Relaxed crystal structures

Th3Si5H (P-62m), relaxed in r2SCAN:
{"group": "P-62m", "cell": {"a": 7.043, "c": 4.189}, "sites": [["Th", "3f", 0.3301, 0, 0], ["H", "1a", 0, 0, 0], ["Si", "2d", "1/3", "2/3", 0.5], ["Si", "3g", 0.6753, 0, 0.5]]}

Th3Be2Si3H (P-62m), relaxed in r2SCAN:
{"group": "P-62m", "cell": {"a": 7.018, "c": 4.101}, "sites": [["Th", "3f", 0.3201, 0, 0], ["H", "1a", 0, 0, 0], ["Be", "2d", "1/3", "2/3", 0.5], ["Si", "3g", 0.6465, 0, 0.5]]}

Th3Si4H2 (P-62m), relaxed in r2SCAN:
{"group": "P-62m", "cell": {"a": 7.108, "c": 4.052}, "sites": [["Th", "3g", 0.3436, 0, 0.5], ["H", "2d", "1/3", "2/3", 0.5], ["Si", "1a", 0, 0, 0], ["Si", "3f", 0.6743, 0, 0]]}

Th3BeSi3H2 (P-62m), relaxed in r2SCAN:
{"group": "P-62m", "cell": {"a": 7.129, "c": 3.992}, "sites": [["Th", "3g", 0.35, 0, 0.5], ["H", "2d", "1/3", "2/3", 0.5], ["Be", "1a", 0, 0, 0], ["Si", "3f", 0.6887, 0, 0]]}

Th3Al2Si3H (P-62m), relaxed in r2SCAN:
{"group": "P-62m", "cell": {"a": 7.253, "c": 4.155}, "sites": [["Th", "3f", 0.3192, 0, 0], ["H", "1a", 0, 0, 0], ["Al", "2d", "1/3", "2/3", 0.5], ["Si", "3g", 0.6691, 0, 0.5]]}

Th3Be2Si3F (P-62m), relaxed in r2SCAN:
{"group": "P-62m", "cell": {"a": 7.113, "c": 4.119}, "sites": [["Th", "3f", 0.3285, 0, 0], ["F", "1a", 0, 0, 0], ["Be", "2d", "1/3", "2/3", 0.5], ["Si", "3g", 0.6393, 0, 0.5]]}

Li2Th3Si3H (P-62m), relaxed in r2SCAN:
{"group": "P-62m", "cell": {"a": 7.43, "c": 3.934}, "sites": [["Th", "3f", 0.3083, 0, 0], ["H", "1a", 0, 0, 0], ["Li", "2d", "1/3", "2/3", 0.5], ["Si", "3g", 0.6547, 0, 0.5]]}

LiThSi (P-62m), relaxed in r2SCAN:
{"group": "P-62m", "cell": {"a": 7.188, "c": 4.369}, "sites": [["Th", "3f", 0.4262, 0, 0], ["Si", "1a", 0, 0, 0], ["Si", "2d", "1/3", "2/3", 0.5], ["Li", "3g", 0.7726, 0, 0.5]]}

Th3Be2Ge3H (P-62m), relaxed in r2SCAN:
{"group": "P-62m", "cell": {"a": 7.062, "c": 4.132}, "sites": [["Th", "3f", 0.3202, 0, 0], ["H", "1a", 0, 0, 0], ["Be", "2d", "1/3", "2/3", 0.5], ["Ge", "3g", 0.6515, 0, 0.5]]}

Th3Ge3BH2 (P-62m), relaxed in r2SCAN:
{"group": "P-62m", "cell": {"a": 6.993, "c": 4.07}, "sites": [["Th", "3g", 0.3411, 0, 0.5], ["H", "2d", "1/3", "2/3", 0.5], ["B", "1a", 0, 0, 0], ["Ge", "3f", 0.6918, 0, 0]]}

Th3AlSi3H2 (P-62m), relaxed in r2SCAN:
{"group": "P-62m", "cell": {"a": 7.196, "c": 4.079}, "sites": [["Th", "3g", 0.3477, 0, 0.5], ["H", "2d", "1/3", "2/3", 0.5], ["Al", "1a", 0, 0, 0], ["Si", "3f", 0.6687, 0, 0]]}
